Relaxed point defects in Ba2Sr2Zr3O8Se2 (I4/mmm)

Each is one defect in a periodic cell, named by the atoms that it adds and removes. Nearby atoms may have rearranged, and its site needn't be the most stable one. Unless it was free, the lattice is the bulk crystal's, which may come from another functional.

One interstitial Ba atom (Ba11O40Se10Sr10Zr15, charge +2), loosely relaxed in r2SCAN:
86
Lattice="8.4477 4.2239 0 4.2239 -8.4477 0 2.1119 2.1119 -16.4173" pbc="T T T"
O 6.259 -6.384 -14.389
Ba 8.437 -4.223 -14.388
O 10.524 -2.157 -14.374
O 6.327 -2.096 -14.378
Ba 4.197 -0.02 -14.442
Ba 8.397 -0.005 -14.392
Ba 12.64 0 -14.404
O 6.338 2.131 -14.376
O 10.518 2.158 -14.394
Ba 8.406 4.229 -14.415
Zr 6.305 -6.334 -12.363
O 6.297 -4.235 -12.374
O 10.552 0.002 -12.398
O 4.185 2.036 -12.385
Zr 10.513 2.092 -12.368
O 10.482 -4.224 -12.26
Zr 6.324 -2.154 -12.327
O 4.192 -2.095 -12.319
O 8.412 -2.095 -12.284
Zr 10.505 -2.072 -12.323
O 12.632 -2.121 -12.291
O 6.284 -0.009 -12.3
Zr 6.288 2.11 -12.332
O 8.404 2.108 -12.315
O 10.547 4.214 -12.247
Sr 4.302 -0.039 -10.688
Ba 8.268 4.221 -10.397
Sr 4.214 -4.237 -10.306
Sr 8.49 -4.126 -10.176
Sr 8.297 -0.028 -10.199
Se 6.39 -6.115 -9.649
Se 6.248 -2.128 -9.58
Se 10.494 -1.988 -9.555
Se 10.53 1.874 -9.642
Se 6.181 2.036 -9.565
Sr 2.212 -0.005 -8.257
Se 8.465 -4.285 -6.948
Se 4.212 -4.227 -6.925
Se 8.406 0.048 -6.942
Se 8.302 4.267 -6.883
Se 4.452 -0.051 -6.805
Sr 6.404 -2.213 -6.357
Sr 10.486 -2.041 -6.346
Sr 6.34 2.13 -6.227
Sr 6.325 -6.203 -5.894
Sr 10.546 1.972 -5.898
O 8.431 -2.116 -4.261
O 2.096 -0.001 -4.282
O 4.258 -6.339 -4.184
O 10.555 -4.26 -4.173
Zr 4.207 -4.225 -4.185
O 6.325 -4.227 -4.233
Zr 8.467 -4.208 -4.196
Zr 8.393 -0.024 -4.202
O 10.541 0 -4.231
O 4.159 2.116 -4.196
O 8.476 2.108 -4.217
Zr 8.431 4.227 -4.153
O 4.15 -2.118 -4.148
Zr 4.215 -0.006 -4.14
O 6.316 0.032 -4.102
Ba 6.325 -6.323 -2.08
O 4.203 -4.242 -2.128
O 8.415 -4.189 -2.142
Ba 2.086 -2.133 -2.087
Ba 6.313 -2.134 -2.127
Ba 10.539 -2.094 -2.13
O 4.146 0.01 -2.113
O 8.468 -0.043 -2.145
Ba 6.311 2.112 -2.118
O 8.464 4.224 -2.131
O 8.432 -6.334 -0.061
O 6.313 -4.232 -0.055
O 10.533 -4.217 -0.068
O 6.308 -0.008 -0.079
Zr 8.413 -0.008 -0.068
O 8.415 2.107 -0.083
O 4.202 -6.343 -0.033
Zr 4.203 -4.233 -0.044
Zr 8.425 -4.219 -0.049
Zr 12.644 -4.225 -0.048
O 4.194 -2.114 -0.047
O 8.417 -2.114 -0.015
O 2.083 -0.003 -0.006
Zr 4.199 -0.002 -0.039
O 10.536 -0.005 -0.041

One interstitial Sr atom (Ba10O40Se10Sr11Zr15, charge +2), loosely relaxed in r2SCAN:
86
Lattice="8.4477 4.2239 0 4.2239 -8.4477 0 2.1119 2.1119 -16.4173" pbc="T T T"
Zr 6.342 -6.332 -16.402
O 6.329 -0.004 -16.413
O 4.225 2.114 -16.403
O 12.673 2.102 -16.406
O 10.563 4.226 -16.394
Ba 8.438 -0.016 -14.383
Ba 8.452 4.238 -14.376
O 6.313 -6.307 -14.321
Ba 8.452 -4.204 -14.336
O 6.357 -2.135 -14.326
O 10.559 -2.113 -14.337
Ba 4.227 -0.005 -14.344
Ba 12.669 -0.019 -14.336
O 6.366 2.101 -14.342
O 10.532 2.115 -14.339
Zr 6.373 -6.318 -12.267
O 10.616 -4.223 -12.293
O 4.219 -2.086 -12.319
Zr 6.3 -2.133 -12.271
Zr 10.56 -2.112 -12.284
O 6.379 -0.005 -12.253
O 10.504 -0.002 -12.292
O 4.23 2.08 -12.318
Zr 6.33 2.115 -12.316
Zr 10.566 2.107 -12.312
O 10.515 4.227 -12.254
O 6.336 -4.225 -12.212
O 8.445 -2.11 -12.231
O 12.676 -2.117 -12.23
O 8.448 2.112 -12.19
Sr 8.445 -0.132 -10.567
Sr 8.45 4.354 -10.563
Sr 4.224 -0.002 -10.224
Sr 4.288 -4.298 -10.124
Sr 8.384 -4.152 -10.126
Se 10.748 2.068 -9.6
Se 6.156 2.159 -9.608
Se 6.361 -6.39 -9.512
Se 6.308 -2.066 -9.51
Se 10.56 -2.11 -9.526
Sr 8.452 2.105 -8.196
Se 4.168 -4.246 -6.91
Se 8.495 -4.202 -6.904
Se 4.226 -0.002 -6.892
Se 8.408 -0.199 -6.807
Se 8.491 4.419 -6.806
Sr 6.409 -6.275 -6.289
Sr 6.25 -2.18 -6.292
Sr 10.566 -2.112 -6.189
Sr 2.249 -2.112 -5.848
Sr 6.205 2.113 -5.85
O 10.556 -4.274 -4.166
O 6.336 -4.226 -4.196
O 4.225 -2.117 -4.187
O 10.563 0.051 -4.169
O 4.226 2.113 -4.191
O 8.449 2.111 -4.231
O 4.193 -6.342 -4.091
Zr 4.242 -4.262 -4.146
Zr 8.429 -4.188 -4.145
O 8.48 -2.108 -4.095
O 2.113 -0.06 -4.123
Zr 4.224 -0.001 -4.135
Zr 8.445 -0.008 -4.103
O 6.335 0.058 -4.119
Zr 8.453 4.23 -4.099
Ba 6.354 -6.335 -2.078
O 4.239 -4.205 -2.091
O 8.431 -4.247 -2.093
Ba 6.319 -2.114 -2.087
Ba 10.561 -2.115 -2.062
O 4.216 -0.006 -2.085
O 8.466 0.034 -2.077
O 8.439 4.192 -2.072
Ba 2.127 -2.122 -2.03
Ba 6.325 2.123 -2.039
O 4.23 -6.338 -0.016
Zr 4.223 -4.234 0.001
O 6.336 -4.22 0.002
Zr 8.444 -4.22 -0.005
O 10.558 -4.224 -0.001
O 8.444 -2.112 -0.013
Zr 4.223 0.001 -0.007
O 6.337 -0.002 -0.02
Zr 8.449 -0.003 0.001
O 4.228 2.111 0

One interstitial Zr atom (Ba10O40Se10Sr10Zr16, charge +4), loosely relaxed in r2SCAN:
86
Lattice="8.4477 4.2239 0 4.2239 -8.4477 0 2.1119 2.1119 -16.4173" pbc="T T T"
O 6.337 -4.232 -16.394
O 8.444 -2.113 -16.409
O 12.678 -2.113 -16.397
O 10.556 0.006 -16.405
Zr 2.129 2.114 -16.385
O 10.56 4.223 -16.414
Ba 8.431 -0.034 -14.394
Ba 8.453 4.255 -14.386
O 6.38 -6.348 -14.302
Ba 8.444 -4.196 -14.336
O 6.295 -2.105 -14.31
O 10.558 -2.116 -14.324
Ba 4.232 -0.004 -14.349
Ba 12.68 -0.027 -14.331
O 6.337 2.106 -14.332
O 10.559 2.124 -14.325
Zr 6.292 -2.14 -12.253
Zr 10.559 -2.11 -12.275
Zr 6.341 2.115 -12.346
Zr 10.554 2.11 -12.337
Zr 6.383 -6.312 -12.244
O 6.337 -4.226 -12.216
O 10.604 -4.23 -12.225
O 4.189 -2.098 -12.162
O 8.435 -2.115 -12.248
O 12.685 -2.112 -12.246
O 6.353 0.009 -12.198
O 10.516 0.007 -12.228
O 4.261 2.094 -12.159
O 8.447 2.112 -12.17
O 10.543 4.214 -12.192
Sr 8.447 -0.184 -10.588
Sr 8.451 4.406 -10.583
Sr 4.221 -0.002 -10.239
Sr 4.271 -4.275 -10.12
Sr 8.398 -4.173 -10.123
Se 6.352 -6.379 -9.492
Se 6.319 -2.075 -9.49
Se 10.559 -2.115 -9.504
Se 6.325 2.122 -9.465
Se 10.563 2.097 -9.461
Zr 8.453 2.108 -8.213
Se 8.438 -0.011 -6.957
Se 8.458 4.234 -6.951
Se 4.186 -4.235 -6.924
Se 8.486 -4.213 -6.918
Se 4.223 0.004 -6.912
Sr 6.378 -6.282 -6.29
Sr 6.285 -2.164 -6.294
Sr 10.563 -2.107 -6.169
Sr 2.296 -2.123 -5.832
Sr 6.157 2.117 -5.831
O 4.208 -6.374 -4.253
O 8.466 -2.079 -4.258
Zr 4.248 -4.271 -4.163
O 6.336 -4.226 -4.186
Zr 8.422 -4.181 -4.162
O 10.569 -4.245 -4.22
O 4.227 -2.127 -4.17
O 2.107 -0.043 -4.198
O 6.344 0.041 -4.199
O 10.55 0.019 -4.219
O 4.223 2.123 -4.174
O 8.45 2.111 -4.244
Zr 4.226 -0.001 -4.147
Zr 8.446 0.001 -4.078
Zr 8.453 4.218 -4.067
Ba 6.359 -6.325 -2.076
O 4.216 -4.275 -2.106
O 8.459 -4.181 -2.106
Ba 6.308 -2.127 -2.086
Ba 10.564 -2.119 -2.055
O 4.229 -0.003 -2.099
O 8.45 -0.002 -2.092
O 8.442 4.226 -2.083
Ba 2.143 -2.124 -2.027
Ba 6.313 2.129 -2.03
Zr 4.215 -4.241 0.001
Zr 8.446 -4.212 -0.005
O 4.226 -2.118 -0.018
O 2.12 -0.007 -0.009
Zr 4.225 0.003 -0.022
O 6.336 0.004 -0.002
Zr 8.444 -0.003 0.001
O 10.553 0.001 -0.011
O 4.228 2.116 -0.021

One interstitial Zr atom (Ba10O40Se10Sr10Zr16, charge +3, atomic moments summing to 0.7 μB), relaxed in r2SCAN:
86
Lattice="8.4477 4.2239 0 4.2239 -8.4477 0 2.1119 2.1119 -16.4173" pbc="T T T"
O 6.336 -4.231 -16.397
O 8.444 -2.113 -16.411
O 12.676 -2.114 -16.399
O 10.557 0.004 -16.411
Zr 2.125 2.111 -16.392
O 10.559 4.223 -16.413
Ba 8.434 -0.031 -14.381
Ba 8.45 4.245 -14.378
O 6.375 -6.344 -14.306
Ba 8.447 -4.202 -14.332
O 6.303 -2.108 -14.312
O 10.554 -2.114 -14.327
Ba 4.225 -0.009 -14.338
Ba 12.678 -0.026 -14.329
O 6.342 2.109 -14.326
O 10.559 2.123 -14.321
Zr 10.558 -2.112 -12.269
O 12.681 -2.12 -12.254
Zr 6.333 2.108 -12.316
Zr 10.561 2.108 -12.311
Zr 6.372 -6.318 -12.242
O 6.338 -4.226 -12.228
O 10.597 -4.229 -12.242
O 4.199 -2.095 -12.188
Zr 6.302 -2.137 -12.249
O 8.437 -2.101 -12.249
O 6.359 0.006 -12.213
O 10.519 0.006 -12.24
O 4.251 2.091 -12.184
O 8.447 2.115 -12.175
O 10.533 4.216 -12.21
Sr 8.447 4.355 -10.566
Sr 8.447 -0.14 -10.543
Sr 4.226 -0.003 -10.204
Sr 4.264 -4.273 -10.11
Sr 8.41 -4.185 -10.114
Se 6.338 -6.375 -9.506
Se 6.335 -2.08 -9.507
Se 10.561 -2.115 -9.527
Se 6.273 2.122 -9.46
Se 10.629 2.095 -9.457
Zr 8.451 2.135 -8.205
Se 8.435 -0.054 -6.966
Se 4.195 -4.229 -6.905
Se 8.483 -4.219 -6.908
Se 4.222 -0.003 -6.894
Se 8.456 4.306 -6.95
Sr 6.384 -6.293 -6.298
Sr 6.296 -2.15 -6.318
Sr 10.555 -2.103 -6.206
Sr 2.249 -2.115 -5.859
Sr 6.199 2.113 -5.864
O 4.21 -6.36 -4.218
Zr 4.246 -4.261 -4.166
O 10.567 -4.255 -4.202
O 6.339 -4.229 -4.178
Zr 8.428 -4.191 -4.168
O 4.212 -2.124 -4.16
O 8.469 -2.086 -4.229
O 2.107 -0.042 -4.181
Zr 4.223 -0.002 -4.153
O 6.342 0.034 -4.187
O 10.553 0.019 -4.21
O 4.235 2.119 -4.168
O 8.45 2.114 -4.234
Zr 8.446 -0.005 -4.106
Zr 8.449 4.225 -4.096
Ba 6.354 -6.33 -2.082
O 4.218 -4.262 -2.101
O 8.456 -4.189 -2.104
Ba 6.309 -2.125 -2.09
Ba 10.566 -2.119 -2.069
O 4.231 -0.003 -2.096
O 8.451 0.013 -2.095
O 8.44 4.23 -2.087
Ba 2.134 -2.127 -2.037
Ba 6.317 2.122 -2.04
Zr 4.216 -4.24 0.002
Zr 8.445 -4.217 -0.006
O 4.224 -2.118 -0.01
O 2.118 -0.008 -0.008
Zr 4.223 -0.002 -0.016
O 6.337 0 -0.001
Zr 8.445 -0.007 -0.001
O 10.554 -0.002 -0.008
O 4.228 2.114 -0.017

O in place of one Ba atom (Ba9O41Se10Sr10Zr15, charge -2), loosely relaxed in r2SCAN:
85
Lattice="8.4477 4.2239 0 4.2239 -8.4477 0 2.1119 2.1119 -16.4173" pbc="T T T"
O 6.355 -0.007 -16.402
O 10.565 -0.009 -16.408
O 8.47 -2.06 -16.318
O 4.239 2.041 -16.319
O 6.467 4.218 -16.341
O 6.376 -4.22 -15.753
Ba 4.25 -0.008 -14.359
Ba 8.441 0.002 -14.362
Ba 8.478 4.224 -14.355
Ba 8.592 -4.229 -14.29
O 10.61 -2.114 -14.317
O 6.328 -1.942 -14.316
Ba 12.573 -0.015 -14.303
O 2.094 1.924 -14.319
O 6.375 2.093 -14.318
O 10.592 2.121 -14.317
Zr 6.358 -6.343 -12.298
O 6.366 -4.233 -12.345
Zr 6.347 -2.121 -12.295
O 8.468 -2.141 -12.252
O 4.25 2.12 -12.262
O 10.592 -4.226 -12.231
O 4.236 -2.146 -12.222
Zr 10.579 -2.114 -12.24
O 12.69 -2.102 -12.218
O 6.362 0.005 -12.174
O 10.559 -0.005 -12.228
Zr 6.366 2.094 -12.248
O 8.471 2.114 -12.233
Zr 10.573 2.12 -12.233
O 10.586 4.206 -12.171
Sr 8.466 -4.229 -10.156
Sr 4.238 -0.01 -10.162
Sr 8.446 -0.016 -10.17
Sr 8.473 4.228 -10.158
Sr 4.234 -4.229 -10.144
Se 6.359 -6.338 -9.53
Se 6.333 -2.14 -9.521
Se 10.574 -2.113 -9.507
Se 6.358 2.111 -9.509
Se 10.563 2.096 -9.496
Se 4.231 0.013 -6.954
Se 4.209 -4.247 -6.946
Se 8.447 -4.223 -6.941
Se 8.454 -0.02 -6.949
Se 8.463 4.238 -6.937
Sr 6.338 -6.34 -6.272
Sr 6.304 -2.129 -6.223
Sr 10.562 -2.137 -6.21
Sr 6.349 2.129 -6.223
Sr 10.581 2.112 -6.216
O 6.341 -4.135 -4.298
O 4.228 -2.099 -4.307
O 2.103 -0.11 -4.285
O 4.317 2.097 -4.296
O 8.394 2.086 -4.274
O 4.12 -6.333 -4.224
Zr 8.412 -4.281 -4.173
O 10.555 -4.231 -4.233
O 8.482 -2.123 -4.222
O 6.336 -0.05 -4.198
Zr 4.181 0.009 -4.174
Zr 8.44 0 -4.233
O 10.557 0.041 -4.199
Zr 4.258 -4.243 -4.149
Zr 8.466 4.253 -4.147
Ba 2.112 -2.103 -2.155
Ba 10.476 -2.12 -2.189
Ba 6.322 2.096 -2.157
O 8.539 -4.158 -2.113
O 4.187 -3.943 -2.139
Ba 6.334 -2.118 -2.149
O 4.301 -0.118 -2.116
O 8.456 -0.008 -2.12
O 8.37 3.951 -2.142
O 4.383 -6.348 -0.827
Zr 8.433 -4.262 -0.053
Zr 4.278 -4.21 -0.065
Zr 0.038 -0.007 -0.067
Zr 4.201 0.021 -0.056
O 10.602 -4.15 -0.004
O 10.6 -0.073 -0.023
O 6.357 -0.029 0.001
Zr 8.459 -0.013 -0.025
O 8.468 2.099 -0.015

O in place of one Ba atom (Ba9O41Se10Sr10Zr15, charge -4), loosely relaxed in r2SCAN:
85
Lattice="8.4477 4.2239 0 4.2239 -8.4477 0 2.1119 2.1119 -16.4173" pbc="T T T"
O 6.361 0.016 -16.377
O 10.575 -0.002 -16.397
O 4.233 2.052 -16.365
O 8.452 2.094 -16.358
Zr 10.553 2.178 -16.412
O 8.475 -2.04 -16.256
O 6.434 4.228 -16.314
O 10.551 4.185 -16.151
O 6.332 -4.157 -16.038
Ba 8.439 -4.253 -14.376
Ba 4.21 0.035 -14.394
Ba 8.448 0.026 -14.371
Ba 12.687 -0.015 -14.379
Ba 8.501 4.295 -14.388
O 6.33 -6.327 -14.305
O 10.655 -2.081 -14.308
O 6.302 -1.965 -14.289
O 10.593 2.018 -14.285
O 6.328 2.1 -14.303
Zr 6.348 -6.321 -12.315
Zr 6.34 -2.085 -12.269
O 8.462 -2.101 -12.259
Zr 10.573 -2.098 -12.255
Zr 6.356 2.135 -12.253
O 6.366 -4.194 -12.249
O 10.555 -4.206 -12.203
O 4.235 -2.116 -12.181
O 12.685 -2.092 -12.197
O 6.364 0.031 -12.153
O 10.548 0.003 -12.158
O 4.242 2.134 -12.215
O 8.461 2.134 -12.229
Zr 10.573 2.12 -12.246
O 10.595 4.225 -12.236
Sr 4.227 -4.206 -10.165
Sr 8.462 -4.211 -10.183
Sr 4.245 0.016 -10.173
Sr 8.455 0.017 -10.176
Sr 8.457 4.252 -10.097
Se 6.36 -6.316 -9.508
Se 6.348 -2.102 -9.493
Se 10.556 -2.101 -9.495
Se 6.342 2.123 -9.493
Se 10.57 2.14 -9.494
Se 4.197 -4.122 -6.967
Se 8.479 -0.046 -6.96
Se 8.459 4.244 -6.957
Se 8.47 -4.226 -6.906
Se 4.216 0.041 -6.914
Sr 6.257 -6.324 -6.239
Sr 6.329 -2.1 -6.163
Sr 10.632 -2.129 -6.164
Sr 6.413 2.153 -6.158
Sr 10.502 2.173 -6.138
O 4.227 -6.267 -4.528
O 8.407 2.072 -4.412
O 6.366 -4.106 -4.291
O 4.244 -2.097 -4.228
O 8.486 -2.114 -4.198
O 2.116 -0.092 -4.188
O 6.342 -0.067 -4.208
Zr 4.176 0.022 -4.158
Zr 8.44 0.068 -4.209
O 4.374 2.116 -4.233
Zr 4.288 -4.286 -4.143
Zr 8.441 -4.245 -4.146
O 10.608 -4.166 -4.05
O 10.579 0.026 -4.149
Zr 8.499 4.357 -3.775
O 4.245 -7.17 -2.062
O 4.259 -4.107 -2.09
O 8.445 -4.136 -2.089
Ba 2.268 -2.194 -2.115
Ba 6.34 -2.116 -2.129
Ba 10.375 -2.011 -2.111
O 4.339 -0.105 -2.094
O 8.394 0.033 -2.094
Ba 6.232 2.046 -2.115
O 8.496 3.163 -2.064
Zr 4.271 -8.334 -0.336
O 10.598 -4.188 -0.083
Zr 4.285 -4.286 -0.032
O 2.131 -4.213 -0.013
Zr 8.435 -4.24 -0.04
Zr 4.189 0.016 -0.036

O in place of one Sr atom (Ba10O41Se10Sr9Zr15, charge +2, atomic moments summing to 1.3 μB), loosely relaxed in r2SCAN:
85
Lattice="8.4477 4.2239 0 4.2239 -8.4477 0 2.1119 2.1119 -16.4173" pbc="T T T"
Zr 6.303 -2.113 -16.406
Zr 14.726 -2.109 -16.406
O 6.286 0.001 -16.351
O 12.631 2.09 -16.406
O 10.531 4.226 -16.357
O 12.624 -2.093 -16.314
O 6.341 -6.28 -14.319
Ba 8.429 -4.223 -14.324
O 6.319 -2.174 -14.311
O 10.471 -2.097 -14.316
Ba 4.192 -0.015 -14.334
Ba 8.396 -0.002 -14.324
Ba 12.617 0.006 -14.32
O 6.267 2.132 -14.326
O 10.513 2.06 -14.315
Ba 8.384 4.208 -14.343
Zr 6.287 -6.333 -12.274
O 6.265 -4.238 -12.164
O 10.537 -4.234 -12.241
O 4.178 -2.102 -12.231
Zr 6.305 -2.124 -12.224
O 8.405 -2.122 -12.188
Zr 10.503 -2.129 -12.241
O 12.629 -2.139 -12.248
O 6.278 -0.011 -12.249
O 10.541 -0.015 -12.168
O 4.176 2.09 -12.191
Zr 6.293 2.102 -12.247
O 8.409 2.114 -12.232
Zr 10.517 2.088 -12.248
O 10.509 4.212 -12.244
Sr 4.176 -0.001 -10.377
Sr 8.419 4.193 -10.389
Sr 4.178 -4.243 -10.249
Sr 8.385 -4.253 -10.105
Sr 8.435 -0.028 -10.104
Se 6.288 -6.408 -9.488
Se 10.569 -2.195 -9.453
Se 6.249 -2.102 -9.468
Se 6.339 2.107 -9.474
Se 10.538 2.143 -9.434
Se 4.442 0.014 -7.25
Se 4.316 -4.556 -6.964
Se 8.388 -0.029 -6.969
Se 8.316 -4.401 -6.946
Se 5.457 -6.618 -6.719
Sr 10.405 -2.18 -6.225
Sr 10.565 1.992 -6.193
Sr 6.359 -2.202 -6.149
O 3.006 0.111 -6.142
Sr 6.359 2.155 -6.134
O 10.597 -4.178 -4.52
O 4.178 -2.101 -4.491
O 8.441 2.205 -4.494
O 8.481 -2.095 -4.273
Zr 4.104 0.028 -4.252
O 10.551 0.077 -4.282
Zr 8.402 -4.273 -4.225
O 6.315 -0.005 -4.243
Zr 8.403 0.012 -4.229
O 4.349 2.1 -4.15
Zr 4.215 -4.232 -4.115
O 6.328 -4.083 -4.091
Zr 8.443 4.288 -4.035
O 4.099 -6.298 -3.931
O 2.024 -0.031 -3.807
Ba 6.347 -6.306 -2.09
O 8.541 -4.22 -2.143
O 4.161 -4.049 -2.105
Ba 2.08 -2.12 -2.072
Ba 6.307 -2.07 -2.12
Ba 10.472 -2.084 -2.088
O 4.24 -0.087 -2.146
O 8.433 0.085 -2.149
Ba 6.252 2.054 -2.096
O 8.178 4.091 -2.095
O 4.193 -6.335 -0.107
O 8.386 -2.102 -0.052
O 2.056 0.01 -0.083
O 8.409 -6.335 -0.043
O 6.301 -4.222 -0.046
Zr 8.414 -4.212 -0.013
Zr 4.174 -0.014 -0.031
O 6.295 0.017 -0.01
Zr 8.404 0.01 0

O in place of one Sr atom (Ba10O41Se10Sr9Zr15, charge +4), relaxed in r2SCAN:
85
Lattice="8.4477 4.2239 0 4.2239 -8.4477 0 2.1119 2.1119 -16.4173" pbc="T T T"
O 12.626 -2.161 -16.398
Zr 6.3 -2.141 -16.388
Zr 6.298 2.04 -16.389
Zr 10.512 2.061 -16.387
O 10.538 4.168 -16.38
Zr 10.51 6.294 -16.382
O 6.289 -0.048 -16.29
O 6.269 -6.351 -14.352
Ba 8.385 -4.297 -14.341
O 6.301 -2.203 -14.318
O 10.478 -2.141 -14.307
Ba 4.171 -0.056 -14.305
Ba 8.378 -0.053 -14.3
Ba 12.644 -0.039 -14.316
O 10.506 1.97 -14.291
O 6.332 2.119 -14.32
Ba 8.407 4.146 -14.314
Zr 6.263 -6.4 -12.259
O 6.264 -4.274 -12.272
Zr 10.486 -2.185 -12.29
O 6.25 -0.059 -12.283
O 4.176 2.052 -12.292
O 10.494 4.137 -12.252
O 10.494 -4.273 -12.187
O 4.159 -2.177 -12.205
Zr 6.273 -2.167 -12.228
O 8.389 -2.187 -12.175
O 12.572 -2.194 -12.192
Zr 6.295 2.035 -12.236
Zr 10.509 2.034 -12.22
O 8.41 2.059 -12.179
O 10.511 -0.091 -11.997
Sr 8.344 -4.325 -10.48
Sr 4.173 -0.032 -10.359
Sr 8.421 4.145 -10.322
Sr 4.167 -4.282 -10.237
Sr 8.43 -0.07 -10.076
Se 6.3 -6.362 -9.662
Se 6.216 -2.163 -9.457
Se 6.287 2.014 -9.498
Se 10.574 2.154 -9.306
Se 10.49 -2.317 -9.211
Se 9.17 -3.77 -7.714
Se 4.649 -4.873 -6.965
Se 8.432 -0.001 -6.965
Se 5.216 -7.12 -6.685
Se 3.417 1.443 -6.71
Sr 6.479 2.234 -6.286
Sr 6.516 -2.268 -6.246
O 8.129 -5.417 -6.122
Sr 10.512 2.022 -6.053
Sr 10.516 -1.985 -5.849
O 4.257 -2.142 -4.783
O 10.565 -4.252 -4.514
O 8.362 2.176 -4.493
O 6.26 -0.03 -4.401
O 8.457 -2.138 -4.327
O 10.554 0.112 -4.322
O 2.071 -0.255 -4.15
Zr 8.357 -0.002 -4.229
Zr 8.42 -4.39 -4.148
Zr 4.271 -4.208 -4.11
O 6.358 -4.117 -4.111
Zr 4.177 -0.037 -4.085
Zr 8.452 4.268 -4.064
O 4.034 -6.293 -3.935
O 4.255 1.995 -3.756
O 8.386 0.019 -2.175
O 8.523 -4.198 -2.134
O 4.188 -4.019 -2.126
Ba 6.382 -2.16 -2.057
O 4.225 -0.328 -2.125
O 8.343 4.09 -2.12
Ba 6.305 -6.354 -2.028
Ba 2.038 -2.176 -2.017
Ba 10.485 -2.113 -2.027
Ba 6.313 2.057 -2.013
O 4.173 -6.373 -0.096
O 6.303 -4.285 -0.064
O 4.187 2.059 -0.09
Zr 8.419 -4.272 -0.009
O 8.387 -2.157 -0.037
O 10.513 -0.065 -0.031
O 2.072 -0.029 -0.047
O 6.301 -0.03 -0.022

O in place of one Sr atom (Ba10O41Se10Sr9Zr15, charge -2), loosely relaxed in r2SCAN:
85
Lattice="8.4477 4.2239 0 4.2239 -8.4477 0 2.1119 2.1119 -16.4173" pbc="T T T"
O 6.3 -4.185 -16.415
O 8.412 -2.083 -16.4
O 12.638 2.135 -16.395
O 4.193 2.154 -16.413
O 10.54 4.251 -16.385
O 12.632 -2.087 -16.345
O 6.3 0.027 -16.327
O 10.517 0.033 -16.345
O 8.421 2.159 -16.35
Ba 4.181 0.046 -14.373
O 6.308 -6.273 -14.319
Ba 8.408 -4.198 -14.346
O 6.318 -2.113 -14.315
O 10.489 -2.095 -14.304
Ba 8.409 0.032 -14.348
Ba 12.631 0.025 -14.341
O 10.542 2.144 -14.321
O 6.293 2.18 -14.321
Ba 8.422 4.268 -14.337
O 10.508 -4.181 -12.259
Zr 6.3 -2.081 -12.28
O 12.627 -2.069 -12.253
O 4.19 -2.042 -12.265
O 6.281 0.039 -12.265
O 10.521 0.03 -12.256
O 4.187 2.119 -12.275
O 8.412 2.126 -12.285
Zr 10.513 2.133 -12.272
Zr 6.306 2.173 -12.272
O 10.524 4.257 -12.272
Zr 6.282 -6.286 -12.243
O 6.299 -4.179 -12.212
Zr 10.521 -2.082 -12.249
O 8.402 -2.041 -12.196
Sr 4.16 0.061 -10.498
Sr 8.413 0.036 -10.188
Sr 8.397 -4.198 -10.052
Sr 4.21 -4.213 -10.046
Sr 8.433 4.258 -10.047
Se 10.527 2.133 -9.563
Se 6.302 2.153 -9.565
Se 6.339 -6.344 -9.535
Se 10.519 -2.086 -9.5
Se 6.281 -2.041 -9.503
Se 4.77 -0.526 -7.62
Se 4.265 -4.299 -6.876
Se 8.434 -4.299 -6.866
Se 8.569 0.062 -6.905
Se 8.383 4.13 -6.856
Sr 2.34 -1.902 -6.411
Sr 6.156 1.898 -6.404
Sr 10.582 -2.145 -6.252
O 3.906 0.358 -6.155
Sr 6.462 -2.243 -6.024
O 4.18 -2.068 -4.28
O 6.301 0.011 -4.286
Zr 8.439 -4.263 -4.186
Zr 4.228 -4.24 -4.247
O 8.425 -2.081 -4.204
Zr 4.142 0.066 -4.193
Zr 8.452 0.051 -4.217
Zr 8.44 4.246 -4.215
O 10.525 -4.158 -4.111
O 10.542 0.02 -4.095
O 4.114 -6.313 -4.042
O 6.319 -4.083 -4.046
O 8.396 2.13 -4.04
O 2.053 -0.046 -3.949
O 4.264 2.152 -3.899
Ba 6.277 -6.301 -2.163
Ba 2.101 -2.102 -2.161
Ba 6.312 -2.077 -2.154
Ba 10.525 -2.099 -2.165
O 4.203 -4.129 -2.088
O 8.441 -4.106 -2.064
O 4.268 -0.074 -2.058
O 8.37 -0.016 -2.089
Ba 6.34 2.141 -2.137
O 8.352 4.25 -2.064
O 8.404 -6.303 -0.012
Zr 4.192 -4.19 -0.041
Zr 8.413 -4.193 -0.023
Zr 12.637 -4.19 -0.029
Zr 4.198 0.031 -0.028
Zr 8.414 0.024 -0.023
